Relaxed surfaces of ZnScSnInO6 (R3)

Miller indices refer to the conventional cell with roughly a = 5.3 Å, c = 14.2 Å. A slab's termination, or an adsorbate's site, needn't be the most stable one. Unless it was free, the lattice is the bulk crystal's, which may come from another functional.

A (01-12) slab (3 In, 18 O, 3 Sc, 3 Sn and 3 Zn atoms), relaxed in r2SCAN with the first 10 atoms held:
30
Lattice="5.3435 0 0 0 5.677 0 0 0 25.0865" pbc="T T F"
O 0.803 5.62 11.335
O 1.863 2.734 11.449
Sc 2.672 0.691 11.716
Zn 0 3.471 11.678
O 4.232 2.027 12.541
O 3.681 4.811 12.584
Sn 2.672 3.21 13.347
In 0 0.421 13.378
O 1.921 1.266 13.717
O 0.859 4.055 13.752
O 3.488 2.262 7.588
O 4.476 5.136 7.625
Zn 2.8 0.419 7.948
Sc 5.129 3.234 7.864
O 1.579 4.591 8.575
O 0.973 1.687 8.686
Sn 0.013 0.045 9.403
In 2.622 2.96 9.441
O 4.595 3.752 9.88
O 3.552 0.855 9.964
O 3.493 3.108 15.231
O 4.501 0.207 15.308
Zn 2.6 0.905 15.547
Sc 0.014 3.849 15.596
O 1.001 2.286 16.596
O 1.539 5.182 16.576
Sn 5.184 0.692 17.157
In 2.761 3.51 17.226
O 4.56 4.497 17.616
O 3.532 1.621 17.702

A (0001) slab (3 In, 18 O, 3 Sc, 3 Sn and 3 Zn atoms), relaxed in r2SCAN with the first 10 atoms held:
30
Lattice="5.3435 0 0 -2.6717 4.6276 0 0 0 28.52" pbc="T T F"
In 0 3.085 12.216
O 1.56 0.033 13.109
O 4.535 1.334 13.109
O 1.921 3.26 13.109
Zn 2.672 1.543 13.852
Sn 0 0 14.54
O 3.531 0.119 15.469
O 1.009 1.51 15.469
O 3.475 2.998 15.469
Sc 0 3.085 16.304
In 0 0 8.186
O 1.978 0.086 8.33
O 4.28 1.67 8.33
O 1.757 2.872 8.33
Zn 0 3.085 9.191
Sn 2.672 1.543 9.61
O 0.867 1.617 10.665
O -1.705 3.068 10.665
O 0.837 4.57 10.665
Sc 0 0 11.581
In 2.672 1.543 16.978
O -0.757 1.691 17.883
O 1.586 3.126 17.883
O -0.829 4.438 17.883
Zn 0 0 18.906
Sn 0 3.085 19.259
O 0.796 1.52 20.253
O -1.753 3.178 20.253
O 0.957 4.557 20.253
Sc 2.672 1.543 20.636

A (01-15) slab (5 In, 30 O, 5 Sc, 5 Sn and 5 Zn atoms), relaxed in r2SCAN with the first 19 atoms held:
50
Lattice="5.3435 0 0 2.6717 9.0662 0 0 0 26.8479" pbc="T T F"
Sc 2.672 4.775 11.466
Sn 2.672 1.223 11.587
O 3.681 2.996 11.583
O 7.206 6.735 12.101
O 0.859 1.812 12.315
Zn 5.343 7.303 12.623
O 4.232 5.628 12.784
In 5.343 3.818 12.853
O 3.475 0.325 13.234
O 1.921 4.437 13.521
Sc 5.343 0.838 13.899
Sn 2.672 6.352 14.019
O 3.681 8.126 14.016
O 4.535 2.798 14.533
O 6.202 6.942 14.747
Zn 2.672 3.366 15.056
O 1.56 1.692 15.217
In 5.343 8.948 15.285
O 3.475 5.455 15.666
O 2.901 0.963 7.32
O 1.682 4.632 7.877
In 2.647 2.794 8.06
Zn 2.556 6.32 8.089
O 3.429 7.943 8.414
O 4.596 3.342 8.641
Sc 5.194 8.848 8.78
O 6.199 6.93 9.052
Sn 5.395 5.089 9.188
O 1.795 1.685 9.721
O 3.562 5.673 9.904
Zn 5.277 2.146 10.117
O 4.17 0.516 10.286
In 2.672 7.84 10.437
O 6.169 4.28 10.842
O 4.567 8.401 11.153
O 4.569 0.474 15.95
Sc 5.306 5.891 16.261
Sn 5.34 2.413 16.459
O 6.371 4.2 16.521
O 4.647 7.918 16.967
O 3.544 2.923 17.226
Zn 2.819 8.586 17.369
In 2.715 4.896 17.935
O 7.203 6.944 17.942
O 0.737 1.344 18.015
O 4.671 5.726 18.412
Sc 2.482 1.967 18.804
Sn 5.462 7.478 18.782
O 2.177 3.694 19.479
O 2.989 0.094 19.632

A (10-14) slab (4 In, 24 O, 4 Sc, 4 Sn and 4 Zn atoms), relaxed in r2SCAN with the first 18 atoms held:
40
Lattice="5.3435 0 0 0 7.7962 0 0 0 26.2725" pbc="T T F"
O 4.592 0.714 11.135
O 0.859 4.643 11.187
Sc 0 6.468 11.541
Zn 0 2.527 11.597
In 2.672 0.306 11.949
Sn 2.672 4.169 11.995
O 1.863 2.238 12.312
O 3.475 6.026 12.256
O 4.232 3.268 13.107
O 1.009 7.204 13.165
O 3.531 0.509 14.016
O 1.921 4.376 13.964
Sc 2.672 2.334 14.37
Zn 2.672 6.19 14.425
Sn 0 0.035 14.824
In 0 3.969 14.778
O 0.803 1.892 15.084
O 4.535 5.9 15.141
O 4.4 3.538 7.574
O 3.48 0.792 8.392
O 2.074 4.917 8.449
Sc 2.903 2.975 8.562
Zn 2.789 6.64 8.862
In 0.157 4.432 9
Sn 5.267 0.594 9.225
O 0.952 2.281 9.322
O 4.679 6.383 9.449
O 1.549 7.423 10.29
O 3.762 3.482 10.428
O 1.557 6.998 15.941
O 3.756 2.982 16.054
O 4.533 0.296 16.941
O 0.8 4.134 16.883
Zn 0.181 2.021 17.073
Sc 0.041 6.071 17.338
Sn 2.64 3.756 17.519
In 2.606 7.7 17.702
O 1.935 1.963 18.076
O 3.605 5.339 18.052
O 1.169 6.739 18.71
